Relaxed structures: P21/c Ba3P14(010) on Pm-3m SrTiO3(110)

1 cell of Ba3P14(010) on 3 of SrTiO3(110), with [100] along [1-11]; the film is strained by +3.4% and −4.3% in the plane and +0.5% along its normal. The learned potential PET-MAD placed the film on the substrate, for up to three pairs of terminations. DFT then relaxed up to 6 Å on each side of the interface, with the rest of the substrate held and the rest of the film rigid, and the same atoms of each slab alone.

The strained slab of P21/c Ba3P14(010) alone (9 Ba and 42 P atoms), relaxed in r2SCAN+rVV10:
51
Lattice="3.902 5.5182 0 -7.804 5.5182 0 0 0 33.6" pbc="T T F"
P -2.474 6.243 6.61
P -4.414 5.732 7.479
P -5.231 7.74 7.835
P -1.751 7.58 8.124
Ba -0.926 4.255 8.491
P -3.582 8.538 8.973
P -3.768 5.05 9.509
P -2.675 6.819 10.127
Ba -6.572 6.16 10.293
P 1.147 5.79 10.389
P -1.639 1.96 11.112
P 1.915 3.936 11.362
P 0.044 4.972 12.19
Ba -0.698 8.55 12.236
P -4.3 10.066 12.68
P -1.093 1.085 13.067
P -5.045 6.158 13.216
P 0.81 6.154 13.843
P -3.045 6.6 13.993
P -2.341 4.562 14.419
Ba 1.292 3.037 14.795
P -5.828 4.982 14.86
P -3.981 3.957 15.69
P -3.604 7.455 15.95
P -4.771 5.789 16.682
Ba -0.742 6.236 16.786
P -0.625 1.175 16.908
P 2.12 5.018 17.634
P -1.431 3.001 17.892
P 0.42 1.981 18.735
Ba -2.786 9.446 18.79
P -3.068 2.387 19.163
P 1.549 5.872 19.59
P -2.305 6.322 19.741
P -0.358 0.801 20.377
P -4.302 5.875 20.521
P -5.018 7.909 20.948
Ba -0.79 3.931 21.289
P -1.537 7.495 21.404
P -3.394 8.533 22.229
P -3.756 4.985 22.478
P -2.627 6.663 23.192
Ba -6.65 6.273 23.251
P 1.176 5.637 23.494
P -1.635 1.891 24.097
P 2.073 3.913 24.638
Ba -0.595 8.226 25.084
P 0.241 4.892 25.476
P -4.081 10.245 25.745
P -1.002 1.211 26.12
P 0.949 6.222 26.995
